Relaxed point defects in Bi3O4I (Pna21)

Each is one defect in a periodic cell, named by the atoms that it adds and removes. Nearby atoms may have rearranged, and its site needn't be the most stable one. Unless it was free, the lattice is the bulk crystal's, which may come from another functional.

Bi in place of one I atom (Bi49I15O64, charge +2), loosely relaxed in r2SCAN+rVV10:
128
Lattice="0 8.4709 0 0 0 16.5011 19.4307 0 0" pbc="T T T"
O 8.51 1.194 0.415
O 8.511 5.43 0.398
O 18.189 0.873 0.539
O 18.179 5.106 0.535
O 10.126 3.303 0.633
O 10.12 7.536 0.641
O 0.452 3.01 0.709
O 0.427 7.238 0.742
Bi 7.712 3.478 0.863
Bi 7.707 7.709 0.872
Bi 17.327 2.778 1.033
Bi 17.344 7.02 1.055
O 1.47 0.897 2.035
O 11.21 1.178 1.963
O 1.449 5.127 2.04
O 11.21 5.417 1.964
O 6.343 0.688 2.173
O 6.352 4.941 2.155
Bi 4.169 0.866 2.268
O 16.026 1.394 2.321
Bi 4.177 5.09 2.264
O 16.028 5.623 2.33
Bi 13.815 1.235 2.402
Bi 13.817 5.473 2.406
Bi 0.989 2.992 2.783
Bi 10.692 3.324 2.808
Bi 0.985 7.209 2.832
Bi 10.686 7.558 2.813
O 8.505 3.447 2.867
O 8.493 7.663 2.88
O 18.239 2.846 2.978
O 18.239 7.07 3.013
O 3.631 3.024 3.126
O 3.646 7.252 3.103
O 13.315 3.327 3.247
O 13.318 7.562 3.25
Bi 7.21 0.688 4.136
Bi 7.22 4.925 4.121
Bi 16.822 1.42 4.315
Bi 16.815 5.642 4.321
O 4.747 0.899 4.416
O 4.779 5.143 4.4
O 14.429 1.219 4.556
O 14.432 5.454 4.562
O 6.461 2.989 4.697
O 16.042 3.356 4.829
O 6.417 7.244 4.761
O 16.049 7.593 4.84
Bi 4.422 3.004 5.2
Bi 4.384 7.227 5.18
Bi 13.985 3.349 5.318
Bi 13.993 7.59 5.321
I 10.741 1.106 5.603
I 10.736 5.34 5.6
I 1.127 5.167 5.755
Bi 1.016 2.291 6.142
I 5.624 0.934 7.821
I 5.629 5.179 7.819
I 15.405 1.189 7.918
I 15.475 5.411 7.93
O 1.168 2.885 8.239
Bi 8.953 3.032 8.164
Bi 8.938 7.264 8.164
Bi 18.374 3.211 8.424
Bi 18.5 7.474 8.393
O 1.186 7.577 8.654
O 10.961 3.033 8.752
O 10.945 7.263 8.759
O 9.337 0.929 8.932
O 9.335 5.168 8.934
O 18.816 1.097 9.12
O 19.108 5.305 9.133
Bi 11.756 0.733 9.244
Bi 11.761 4.978 9.248
Bi 2.173 1.201 9.432
Bi 2.011 5.726 9.377
O 8.18 3.063 10.217
O 8.137 7.303 10.211
O 17.932 7.405 10.446
O 3.323 2.909 10.488
Bi 5.585 3.041 10.522
O 17.97 3.225 10.548
O 3.282 7.291 10.498
Bi 5.599 7.282 10.533
O 13.104 3.516 10.568
O 13.092 7.729 10.559
Bi 15.278 3.343 10.721
Bi 15.272 7.565 10.702
Bi 8.724 0.915 11.081
Bi 8.722 5.142 11.082
O 10.928 0.775 11.223
O 10.928 5.01 11.224
Bi 18.423 1.145 11.316
O 1.193 1.37 11.292
Bi 18.463 5.402 11.341
O 1.215 5.722 11.349
O 6.108 0.93 11.365
O 6.118 5.17 11.37
O 15.818 1.179 11.538
O 15.822 5.424 11.549
Bi 2.641 2.889 12.544
Bi 12.23 3.551 12.525
Bi 12.232 7.783 12.522
Bi 2.641 7.133 12.594
O 5.033 3.046 12.69
O 5.035 7.285 12.695
O 14.687 3.32 12.838
O 14.679 7.554 12.828
O 3.44 5.148 12.946
O 3.428 0.926 12.985
O 13.035 1.228 13.113
O 13.031 5.462 13.126
Bi 5.478 0.922 13.464
Bi 5.482 5.151 13.46
Bi 15.072 1.215 13.611
Bi 15.071 5.459 13.618
I 8.672 3.122 13.818
I 8.672 7.359 13.822
I 18.462 3.147 14.025
I 18.425 7.388 14.026
I 3.985 3.031 16.008
I 3.993 7.264 16.015
I 13.752 3.311 16.189
I 13.756 7.549 16.19
Bi 0.763 0.861 16.446
Bi 10.538 1.198 16.391
Bi 0.749 5.116 16.437
Bi 10.542 5.438 16.388

Bi in place of one I atom (Bi49I15O64, charge +4), loosely relaxed in r2SCAN+rVV10:
128
Lattice="0 8.4709 0 0 0 16.5011 19.4307 0 0" pbc="T T T"
Bi 0.689 0.94 0.201
Bi 0.724 5.292 0.274
O 18.071 1.192 0.404
O 8.365 5.444 0.437
O 8.352 1.226 0.467
O 9.965 3.315 0.725
O 18.12 5.054 0.684
O 9.964 7.545 0.709
O 0.975 3.113 0.846
Bi 7.596 3.504 0.947
Bi 7.561 7.729 0.939
O 0.163 7.358 1.01
Bi 17.023 2.856 1.2
Bi 17.244 7.008 1.188
O 11.091 1.18 2.038
O 11.106 5.414 2.027
O 6.157 0.736 2.213
O 6.169 5.02 2.218
O 1.3 0.913 2.303
O 15.915 1.242 2.35
O 1.338 5.313 2.337
Bi 3.985 0.883 2.35
Bi 13.676 1.179 2.414
Bi 3.986 5.181 2.361
Bi 13.696 5.447 2.415
O 15.927 5.576 2.369
Bi 10.565 3.334 2.889
O 8.346 3.486 2.941
Bi 10.54 7.563 2.876
O 8.339 7.702 2.945
O 18.116 2.81 3.002
Bi 0.892 3.048 3.032
O 3.462 3.06 3.151
O 13.175 3.302 3.25
O 18.009 7.125 3.179
Bi 0.769 7.323 3.191
O 3.492 7.299 3.152
O 13.181 7.531 3.264
Bi 7.036 0.711 4.175
Bi 7.039 4.954 4.178
Bi 16.688 1.325 4.366
Bi 16.656 5.601 4.41
O 4.514 0.935 4.456
O 4.504 5.185 4.459
O 14.264 1.174 4.574
O 14.283 5.43 4.584
O 6.191 3.045 4.7
O 6.207 7.273 4.733
O 15.88 3.299 4.761
O 15.88 7.562 4.916
Bi 4.178 3.042 5.234
Bi 4.191 7.277 5.249
Bi 13.856 3.306 5.318
Bi 13.827 7.561 5.352
I 10.606 1.113 5.63
I 10.626 5.335 5.632
I 0.853 1.081 5.898
I 0.929 5.168 5.905
I 5.9 1.038 7.728
I 5.703 5.267 7.791
I 15.58 1.11 7.931
I 15.617 5.322 7.937
Bi 9.132 3.068 8.171
Bi 9.083 7.311 8.16
Bi 18.547 7.432 8.217
Bi 18.833 3.129 8.425
O 1.223 7.426 8.53
O 11.109 7.292 8.69
O 11.133 3.072 8.775
Bi 2.304 0.834 9.027
O 9.519 0.971 8.976
O 9.479 5.215 8.962
O 19.034 0.981 9.075
O 19.179 5.322 9.08
Bi 2.07 5.552 9.061
Bi 11.901 0.733 9.266
O 1.389 3.056 9.287
Bi 11.934 5.018 9.263
O 3.368 7.342 10.173
O 8.288 7.362 10.226
O 8.322 3.108 10.253
O 3.811 2.223 10.374
Bi 5.676 7.42 10.361
O 18.022 7.39 10.363
Bi 5.883 3.058 10.506
O 18.097 3.182 10.479
O 13.293 3.572 10.558
Bi 15.388 7.478 10.637
O 13.202 7.63 10.551
Bi 15.474 3.307 10.658
O 1.531 0.775 11.13
Bi 8.903 0.92 11.116
Bi 8.89 5.198 11.077
Bi 18.481 0.972 11.198
O 11.06 5.029 11.24
Bi 18.569 5.381 11.224
O 1.472 5.629 11.164
O 11.085 0.715 11.257
O 6.043 5.4 11.265
O 6.279 0.981 11.371
O 16.132 1.06 11.504
Bi 2.207 2.879 11.499
O 16.078 5.377 11.511
Bi 2.525 7.306 12.188
Bi 12.384 3.513 12.493
O 4.8 7.486 12.518
Bi 12.425 7.743 12.534
O 5.676 3.201 12.719
O 15.031 3.261 12.814
O 14.855 7.492 12.79
O 13.298 1.212 12.932
O 13.247 5.4 13.035
O 3.412 4.875 13.219
Bi 5.616 5.36 13.317
Bi 5.534 1.087 13.372
O 3.323 1.823 13.436
Bi 15.274 1.147 13.575
Bi 15.251 5.403 13.595
I 8.96 3.231 13.873
I 8.422 7.466 13.864
I 18.625 7.38 13.974
I 19.404 3.223 14.059
Bi 2.934 3.455 14.706
I 3.913 7.302 15.92
I 13.596 3.267 16.107
I 13.719 7.516 16.138
Bi 10.396 1.215 16.465
Bi 10.412 5.442 16.457

Bi in place of one I atom (Bi49I15O64, charge -2), loosely relaxed in r2SCAN+rVV10:
128
Lattice="0 8.4709 0 0 0 16.5011 19.4307 0 0" pbc="T T T"
O 18.127 0.894 0.447
O 8.392 1.177 0.395
O 18.134 5.124 0.446
O 8.353 5.401 0.42
O 0.274 3.022 0.72
O 10.091 3.275 0.701
O 0.356 7.262 0.716
O 10.018 7.518 0.715
Bi 17.343 2.839 0.949
Bi 17.373 7.073 0.949
Bi 7.484 3.475 0.977
Bi 7.579 7.749 0.991
O 1.411 0.934 2.021
O 11.092 1.151 2.033
O 1.402 5.139 2.026
O 11.069 5.403 2.037
O 6.29 0.823 2.221
Bi 4.046 1.004 2.172
O 15.939 1.394 2.246
O 6.243 4.912 2.241
Bi 4.017 4.976 2.175
O 15.934 5.63 2.235
Bi 13.753 1.242 2.345
Bi 13.752 5.473 2.343
Bi 0.903 2.998 2.876
Bi 10.545 3.308 2.862
Bi 0.971 7.241 2.873
Bi 10.57 7.543 2.874
O 18.124 2.85 2.957
O 8.385 3.422 2.953
O 18.127 7.079 2.95
O 8.399 7.683 2.956
O 3.511 2.993 3.227
O 13.268 3.328 3.183
O 3.394 7.23 3.165
O 13.259 7.565 3.185
Bi 16.778 1.432 4.218
Bi 16.798 5.685 4.198
Bi 6.972 0.737 4.256
Bi 6.981 4.967 4.256
O 4.687 0.907 4.51
O 14.326 1.219 4.496
O 4.681 5.077 4.526
O 14.319 5.457 4.491
O 6.217 7.213 4.688
O 15.983 3.353 4.774
O 15.978 7.591 4.771
O 6.297 2.987 4.857
Bi 4.165 7.212 5.155
Bi 4.243 2.981 5.292
Bi 13.941 3.358 5.255
Bi 13.936 7.586 5.256
I 0.919 1.018 5.66
I 10.677 1.099 5.67
I 0.922 5.237 5.664
I 10.674 5.338 5.674
I 15.5 1.211 7.847
I 15.49 5.448 7.848
I 5.773 0.88 7.934
I 5.776 5.161 7.929
Bi 8.978 3.017 8.231
Bi 18.763 3.331 8.228
Bi 8.978 7.252 8.238
Bi 18.767 7.571 8.224
O 11.017 3.024 8.741
O 1.355 3.33 8.776
O 11.017 7.259 8.751
O 1.36 7.568 8.763
O 9.397 0.918 8.995
O 19.138 1.197 9
O 9.397 5.152 8.997
O 19.146 5.433 8.997
Bi 11.804 0.74 9.233
Bi 11.802 4.974 9.236
Bi 2.158 5.648 9.322
Bi 2.166 1.421 9.353
O 8.311 3.042 10.306
O 18.028 3.311 10.287
O 8.313 7.279 10.312
O 18.033 7.542 10.286
O 13.186 3.5 10.505
O 13.189 7.74 10.499
O 3.471 2.85 10.63
Bi 15.382 3.371 10.591
O 3.481 7.083 10.611
Bi 15.382 7.606 10.589
Bi 5.673 2.981 10.701
Bi 5.684 7.213 10.771
Bi 18.534 1.231 11.141
Bi 18.542 5.471 11.14
O 11.023 0.779 11.231
Bi 8.797 0.896 11.165
O 11.018 5.003 11.233
Bi 8.794 5.126 11.167
O 1.276 1.383 11.3
O 1.291 5.631 11.281
O 15.869 1.229 11.433
O 15.879 5.465 11.435
O 6.224 0.905 11.566
O 6.217 5.11 11.563
Bi 12.368 3.558 12.488
Bi 12.369 7.795 12.485
Bi 2.697 7.064 12.61
Bi 2.672 2.834 12.661
O 14.81 3.355 12.746
O 14.804 7.591 12.745
O 5.094 2.999 12.843
O 5.057 7.232 12.895
O 3.468 0.858 13.039
O 13.164 1.256 13.028
O 13.166 5.49 13.019
O 3.459 5.091 13.07
Bi 15.205 1.251 13.515
Bi 15.205 5.489 13.514
Bi 5.469 0.917 13.696
Bi 5.466 5.048 13.71
I 8.778 3.12 13.886
I 18.44 3.242 13.883
I 8.812 7.35 13.871
I 18.427 7.474 13.881
Bi 3.996 3.005 16.102
I 13.714 3.326 16.073
I 13.681 7.554 16.075
I 3.917 7.244 16.15
Bi 0.762 0.914 16.445
Bi 0.773 5.092 16.443
Bi 10.434 1.184 16.454
Bi 10.391 5.404 16.46

Bi in place of one I atom (Bi49I15O64, charge +3, atomic moments summing to 0.7 μB), loosely relaxed in r2SCAN+rVV10:
128
Lattice="0 8.4709 0 0 0 16.5011 19.4307 0 0" pbc="T T T"
Bi 0.661 0.911 0.095
Bi 0.665 5.2 0.128
O 8.372 5.442 0.436
O 18.057 1.074 0.466
O 8.361 1.22 0.468
O 18.084 5.024 0.642
O 9.981 3.315 0.735
O 9.973 7.545 0.72
O 0.9 3.061 0.77
Bi 7.593 3.503 0.945
O 0.169 7.301 0.905
Bi 7.572 7.726 0.94
Bi 17.033 2.817 1.126
Bi 17.257 7 1.124
O 11.097 5.416 2.042
O 11.083 1.181 2.054
O 6.164 0.715 2.206
O 1.326 0.876 2.194
O 6.181 4.996 2.211
O 1.348 5.254 2.201
Bi 3.984 0.86 2.305
O 15.893 1.285 2.333
Bi 3.988 5.142 2.318
O 15.919 5.584 2.349
Bi 13.667 1.191 2.423
Bi 13.702 5.454 2.419
O 18.104 2.814 2.948
Bi 10.562 3.336 2.901
O 8.348 3.476 2.942
Bi 10.543 7.561 2.889
O 8.342 7.69 2.946
Bi 0.885 3.012 2.955
O 3.454 3.025 3.108
O 18.029 7.111 3.113
Bi 0.794 7.276 3.067
O 3.497 7.261 3.101
O 13.185 3.31 3.256
O 13.184 7.536 3.272
Bi 7.016 0.685 4.175
Bi 7.016 4.926 4.185
Bi 16.718 1.355 4.326
O 4.5 0.902 4.418
O 4.507 5.149 4.426
Bi 16.685 5.622 4.367
O 14.276 1.185 4.573
O 14.3 5.436 4.579
O 6.174 3.008 4.692
O 6.19 7.244 4.722
O 15.91 3.311 4.765
O 15.904 7.575 4.875
Bi 4.149 3.005 5.199
Bi 4.164 7.244 5.216
Bi 13.885 3.317 5.32
Bi 13.859 7.568 5.348
I 10.61 1.115 5.641
I 10.629 5.343 5.638
I 0.897 1.024 5.85
I 0.991 5.163 5.865
I 5.8 1.041 7.734
I 5.662 5.264 7.769
I 15.599 1.123 7.916
I 15.62 5.318 7.922
Bi 9.091 3.086 8.18
Bi 9.061 7.33 8.173
Bi 18.626 7.45 8.252
Bi 18.861 3.155 8.435
O 1.283 7.445 8.616
O 11.089 7.311 8.686
O 11.096 3.085 8.761
O 9.485 0.991 8.973
O 9.445 5.231 8.96
O 19.116 1.009 9.11
O 19.215 5.337 9.102
Bi 2.251 0.939 9.186
Bi 2.092 5.547 9.152
Bi 11.891 0.747 9.26
Bi 11.922 5.019 9.251
O 1.35 3.105 9.418
O 8.301 7.379 10.243
O 8.305 3.129 10.257
O 3.379 7.363 10.281
O 18.024 3.193 10.435
Bi 5.66 7.439 10.392
O 18.028 7.405 10.382
O 3.733 2.357 10.544
Bi 5.845 3.082 10.509
O 13.269 3.571 10.512
O 13.21 7.659 10.535
Bi 15.464 3.306 10.631
Bi 15.405 7.496 10.636
Bi 8.892 0.947 11.117
Bi 8.888 5.213 11.083
O 11.073 0.72 11.243
Bi 18.484 1.013 11.245
O 11.063 5.048 11.224
O 1.532 0.782 11.293
O 6.094 5.409 11.258
Bi 18.554 5.362 11.26
O 1.492 5.615 11.257
O 6.258 0.998 11.361
O 16.106 1.089 11.5
O 16.077 5.37 11.504
Bi 2.188 2.91 11.81
Bi 2.564 7.274 12.287
Bi 12.418 3.51 12.481
Bi 12.419 7.73 12.52
O 4.864 7.494 12.559
O 5.794 3.21 12.704
O 14.919 3.272 12.78
O 14.866 7.5 12.786
O 13.279 1.195 12.948
O 13.248 5.423 13.023
O 3.537 4.865 13.221
Bi 5.699 5.362 13.334
Bi 5.572 1.115 13.398
O 3.401 1.863 13.531
Bi 15.272 1.17 13.566
Bi 15.261 5.401 13.582
I 9.045 3.244 13.896
I 18.588 7.369 13.949
I 8.531 7.498 13.88
I 18.709 3.154 13.952
Bi 3.31 3.537 14.878
I 3.877 7.236 15.917
I 13.589 3.282 16.105
I 13.71 7.532 16.139
Bi 10.406 1.216 16.475
Bi 10.422 5.44 16.466

Bi in place of one I atom (Bi49I15O64, charge +1, atomic moments summing to 0.7 μB), loosely relaxed in r2SCAN+rVV10:
128
Lattice="0 8.4709 0 0 0 16.5011 19.4307 0 0" pbc="T T T"
Bi 0.769 0.912 0.024
O 8.493 1.207 0.436
O 8.493 5.444 0.428
O 18.166 5.142 0.539
O 18.181 0.904 0.562
O 10.109 3.315 0.67
O 10.111 7.549 0.671
O 0.395 3.053 0.782
O 0.399 7.275 0.779
Bi 7.695 3.497 0.911
Bi 7.689 7.732 0.914
Bi 17.348 2.824 1.063
Bi 17.359 7.065 1.069
O 11.19 1.191 1.996
O 11.194 5.427 1.994
O 1.466 0.951 2.107
O 1.455 5.175 2.077
O 6.324 0.712 2.198
O 6.329 4.952 2.195
Bi 4.135 0.88 2.291
O 16.024 1.404 2.336
Bi 4.146 5.109 2.293
O 16.029 5.633 2.341
Bi 13.828 1.248 2.414
Bi 13.83 5.483 2.416
Bi 10.679 3.338 2.841
Bi 10.677 7.573 2.842
Bi 0.966 3.043 2.91
O 8.487 3.456 2.913
Bi 0.977 7.228 2.897
O 8.485 7.686 2.914
O 18.206 2.862 3.034
O 18.221 7.076 3.041
O 3.608 3.036 3.141
O 3.618 7.266 3.133
O 13.318 3.335 3.252
O 13.321 7.568 3.252
Bi 7.159 0.699 4.175
Bi 7.162 4.927 4.175
Bi 16.838 1.434 4.335
Bi 16.829 5.66 4.333
O 4.72 0.909 4.435
O 4.731 5.148 4.434
O 14.403 1.227 4.568
O 14.413 5.458 4.569
O 6.378 2.997 4.732
O 6.371 7.246 4.766
O 16.044 3.357 4.882
O 16.045 7.596 4.87
Bi 4.327 3.001 5.224
Bi 4.329 7.241 5.214
Bi 13.983 3.356 5.33
Bi 13.991 7.596 5.327
I 10.719 1.112 5.621
I 10.717 5.347 5.62
I 1.024 5.369 5.753
Bi 1.07 1.508 6.12
I 5.672 0.936 7.822
I 5.684 5.174 7.819
I 15.401 1.187 7.91
I 15.494 5.417 7.921
O 1.249 2.768 8.008
Bi 8.95 3.023 8.178
Bi 18.509 3.194 8.248
Bi 8.944 7.258 8.177
Bi 18.572 7.494 8.297
O 10.957 7.259 8.75
O 10.963 3.024 8.754
O 1.217 7.576 8.752
O 9.337 0.923 8.943
O 9.343 5.16 8.943
O 18.858 1.102 9.047
O 19.167 5.274 9.052
Bi 11.761 0.727 9.245
Bi 11.764 4.968 9.241
Bi 2.207 1.219 9.348
Bi 2.048 5.678 9.303
O 8.194 3.057 10.232
O 8.184 7.29 10.233
O 17.97 3.231 10.377
O 17.956 7.404 10.359
O 3.327 2.973 10.457
Bi 5.582 3.043 10.533
O 13.114 3.513 10.545
O 3.342 7.178 10.481
Bi 5.608 7.258 10.545
O 13.106 7.726 10.544
Bi 15.298 3.346 10.671
Bi 15.295 7.567 10.666
Bi 8.731 0.906 11.095
Bi 8.741 5.135 11.096
O 10.933 0.765 11.224
Bi 18.428 1.174 11.213
O 1.186 1.451 11.2
O 10.942 5.011 11.222
Bi 18.489 5.386 11.227
O 1.255 5.631 11.289
O 6.1 0.925 11.372
O 6.115 5.159 11.386
O 15.825 1.188 11.502
O 15.83 5.425 11.513
Bi 2.602 2.883 12.497
Bi 12.271 3.546 12.515
Bi 2.625 7.086 12.542
Bi 12.266 7.775 12.516
O 5.02 3.043 12.691
O 5.022 7.268 12.699
O 14.704 3.324 12.804
O 14.703 7.558 12.802
O 3.401 0.917 12.935
O 3.419 5.135 12.999
O 13.063 1.228 13.088
O 13.064 5.466 13.102
Bi 5.44 0.915 13.457
Bi 5.466 5.136 13.476
Bi 15.103 1.221 13.576
Bi 15.107 5.46 13.583
I 8.681 3.115 13.843
I 8.676 7.36 13.839
I 18.459 3.163 13.981
I 18.469 7.391 13.97
I 3.986 3.034 16.032
I 3.981 7.273 16.032
I 13.738 3.323 16.164
I 13.748 7.555 16.164
Bi 10.524 1.213 16.425
Bi 10.526 5.451 16.423
Bi 0.749 5.145 16.488

Bi in place of one I atom (Bi49I15O64, charge -1, atomic moments summing to 0.7 μB), loosely relaxed in r2SCAN+rVV10:
128
Lattice="0 8.4709 0 0 0 16.5011 19.4307 0 0" pbc="T T T"
O 8.373 1.182 0.431
O 18.103 0.892 0.472
O 18.097 5.138 0.453
O 8.352 5.409 0.458
O 0.249 3.03 0.736
O 10.052 3.283 0.717
O 0.329 7.265 0.725
O 9.998 7.523 0.729
Bi 17.313 2.834 0.971
Bi 7.505 3.476 0.982
Bi 17.331 7.079 0.97
Bi 7.58 7.735 0.998
O 1.395 0.933 2.038
O 11.092 1.16 2.037
O 1.379 5.145 2.037
O 11.079 5.405 2.04
O 6.25 0.775 2.26
Bi 4.038 0.928 2.344
O 15.935 1.392 2.262
O 6.225 4.912 2.26
Bi 4.016 4.976 2.25
O 15.933 5.635 2.256
Bi 13.745 1.243 2.351
Bi 13.746 5.475 2.35
Bi 0.873 3.002 2.889
Bi 10.556 3.314 2.873
Bi 0.921 7.235 2.873
Bi 10.583 7.552 2.882
O 18.105 2.857 2.975
O 8.377 3.425 2.972
O 18.135 7.076 2.962
O 8.398 7.7 2.975
O 13.25 3.328 3.194
O 3.51 7.297 3.161
O 13.245 7.565 3.196
O 3.501 3.006 3.27
Bi 16.76 1.427 4.244
Bi 16.777 5.665 4.227
Bi 7.028 0.719 4.26
Bi 7.014 4.942 4.255
O 4.654 0.916 4.523
O 14.324 1.22 4.505
O 4.661 5.103 4.526
O 14.318 5.456 4.501
O 6.248 7.229 4.748
O 15.966 3.359 4.777
O 15.971 7.589 4.768
O 6.283 2.993 4.852
Bi 4.203 7.216 5.211
Bi 4.239 3.013 5.328
Bi 13.926 3.356 5.267
Bi 13.932 7.585 5.268
I 0.929 1.012 5.663
I 10.679 1.095 5.659
I 0.946 5.24 5.656
I 10.669 5.335 5.662
I 5.765 0.879 7.885
I 15.51 1.209 7.851
I 5.781 5.149 7.887
I 15.507 5.446 7.852
Bi 8.994 3.016 8.217
Bi 18.749 3.329 8.232
Bi 8.995 7.252 8.219
Bi 18.757 7.566 8.232
O 11.031 3.021 8.725
O 11.031 7.256 8.733
O 1.35 3.325 8.751
O 1.354 7.563 8.761
O 9.403 0.915 8.979
O 19.139 1.194 9.003
O 9.403 5.15 8.979
O 19.148 5.428 9.004
Bi 11.828 0.73 9.225
Bi 11.826 4.964 9.225
Bi 2.149 1.408 9.315
Bi 2.148 5.632 9.299
O 8.322 3.041 10.291
O 18.034 3.307 10.297
O 8.324 7.277 10.295
O 18.037 7.538 10.297
O 13.195 3.503 10.5
O 13.197 7.742 10.499
O 3.479 2.853 10.582
Bi 5.675 2.983 10.637
Bi 15.393 3.372 10.597
O 3.492 7.057 10.585
Bi 15.393 7.606 10.597
Bi 5.687 7.209 10.682
Bi 8.822 0.896 11.142
Bi 8.819 5.126 11.142
O 11.032 0.778 11.215
Bi 18.541 1.229 11.151
O 11.027 5.005 11.216
Bi 18.548 5.467 11.153
O 1.29 1.387 11.278
O 1.308 5.621 11.275
O 15.884 1.228 11.442
O 15.894 5.463 11.445
O 6.216 0.894 11.496
O 6.205 5.115 11.488
Bi 12.38 3.552 12.485
Bi 12.381 7.788 12.485
Bi 2.68 2.82 12.607
Bi 2.704 7.041 12.582
O 5.119 3.003 12.779
O 14.811 3.355 12.75
O 5.103 7.229 12.828
O 14.806 7.59 12.75
O 3.484 0.854 13.013
O 13.17 1.255 13.021
O 13.171 5.49 13.012
O 3.474 5.093 13.13
Bi 15.207 1.252 13.52
Bi 15.207 5.488 13.52
Bi 5.506 0.899 13.588
Bi 5.526 5.063 13.612
I 8.77 3.121 13.896
I 18.466 3.229 13.884
I 8.782 7.361 13.883
I 18.438 7.469 13.886
Bi 3.938 3.081 16.115
I 13.678 3.328 16.083
I 3.915 7.275 16.125
I 13.653 7.558 16.094
Bi 0.727 0.921 16.463
Bi 10.415 1.189 16.462
Bi 0.72 5.105 16.458
Bi 10.389 5.412 16.467
